Relaxed structures from a DFT study of the gas-phase ligand exchange SiH(N(CH3)2)3 + Al(CH3)3 → Si(CH3)(N(CH3)2)3 + AlH(CH3)2

They can include metastable forms and fragments. Learned potentials proposed many of the starting structures.

A free molecule (7 C, 21 H, 3 N and 1 Si atoms, singlet), relaxed in ωB97X-D3(BJ):
32
pbc="F F F"
C -1.042 2.593 0.214
H -1.794 2.576 1.029
H -1.363 3.359 -0.516
H -0.089 2.926 0.651
N -0.889 1.299 -0.418
C -2.104 0.808 -1.03
H -2.929 0.69 -0.298
H -2.462 1.501 -1.816
H -1.926 -0.17 -1.498
Si 0.457 0.282 -0.063
C 2.039 1.257 -0.28
H 2.096 1.705 -1.284
H 2.109 2.073 0.454
H 2.924 0.614 -0.151
N 0.469 -1.064 -1.139
C 0.725 -0.895 -2.554
H 1.408 -1.677 -2.934
H 1.192 0.082 -2.749
H -0.204 -0.945 -3.158
C -0.131 -2.339 -0.81
H -0.292 -2.416 0.274
H -1.11 -2.489 -1.31
H 0.523 -3.177 -1.116
N 0.353 -0.274 1.566
C 1.444 -0.998 2.185
H 1.618 -0.649 3.221
H 2.377 -0.851 1.621
H 1.251 -2.089 2.232
C -0.902 -0.408 2.271
H -1.688 0.167 1.762
H -0.82 -0.028 3.307
H -1.241 -1.463 2.336

The products' complex (1 Al, 9 C, 28 H, 3 N and 1 Si atoms, singlet), relaxed in ωB97X-D3(BJ):
42
pbc="F F F"
C -0.918 0.687 1.662
H -0.691 -0.177 2.307
H -0.834 1.604 2.259
H -1.95 0.602 1.308
N 0.022 0.758 0.517
C 1.375 1.052 1.055
H 1.648 0.331 1.842
H 1.391 2.068 1.478
H 2.122 1.007 0.254
Si 0.12 -0.815 -0.402
H -1.449 1.798 -1.735
N -1.447 -1.502 -0.468
C -1.603 -2.935 -0.658
H -0.652 -3.459 -0.495
H -2.349 -3.347 0.047
H -1.951 -3.17 -1.682
C -2.67 -0.779 -0.773
H -3.467 -1.031 -0.047
H -3.043 -1.037 -1.781
H -2.508 0.305 -0.767
N 1.111 -1.919 0.462
C 0.679 -2.549 1.696
H 0.901 -3.632 1.684
H -0.406 -2.431 1.831
H 1.186 -2.118 2.582
C 2.523 -2.11 0.199
H 3.156 -1.662 0.99
H 2.772 -3.186 0.147
H 2.811 -1.656 -0.758
Al -0.435 2.415 -0.646
C 1.269 3.079 -1.404
H 1.018 3.902 -2.098
H 1.941 3.515 -0.644
H 1.858 2.355 -1.991
C 0.9 -0.442 -2.043
H 1.027 -1.385 -2.599
H 0.225 0.207 -2.62
H 1.875 0.06 -1.984
C -1.261 3.678 0.635
H -1.447 4.627 0.1
H -2.234 3.355 1.043
H -0.612 3.935 1.492

The reactants' complex (1 Al, 9 C, 28 H, 3 N and 1 Si atoms, singlet), relaxed in ωB97X-D3(BJ):
42
pbc="F F F"
C -2.795 -1.802 1.406
H -2.722 -0.982 2.135
H -2.97 -2.74 1.966
H -3.688 -1.619 0.777
N -1.584 -1.886 0.614
C -1.582 -2.978 -0.339
H -0.626 -3.01 -0.881
H -1.718 -3.951 0.169
H -2.397 -2.876 -1.082
Si -0.33 -0.726 0.722
H -0.597 -0.003 1.982
N 1.147 -1.55 0.519
C 1.351 -2.802 1.234
H 0.41 -3.155 1.678
H 2.091 -2.682 2.047
H 1.724 -3.588 0.552
C 2.378 -1.033 -0.046
H 2.224 -0.06 -0.522
H 2.779 -1.73 -0.805
H 3.152 -0.896 0.731
N -0.495 0.552 -0.548
C -1.886 1.064 -0.426
H -2.051 1.464 0.583
H -2.614 0.26 -0.622
H -2.045 1.879 -1.144
C -0.318 0.018 -1.917
H 0.692 -0.384 -2.045
H -0.461 0.826 -2.649
H -1.053 -0.778 -2.123
Al 0.764 2.199 -0.225
C 2.021 2.222 -1.764
H 2.678 1.355 -1.946
H 1.494 2.43 -2.712
H 2.693 3.085 -1.6
C 1.517 1.906 1.587
H 2.338 2.636 1.718
H 1.944 0.918 1.823
H 0.776 2.131 2.374
C -0.405 3.799 -0.297
H 0.247 4.678 -0.138
H -0.901 3.962 -1.271
H -1.183 3.848 0.484
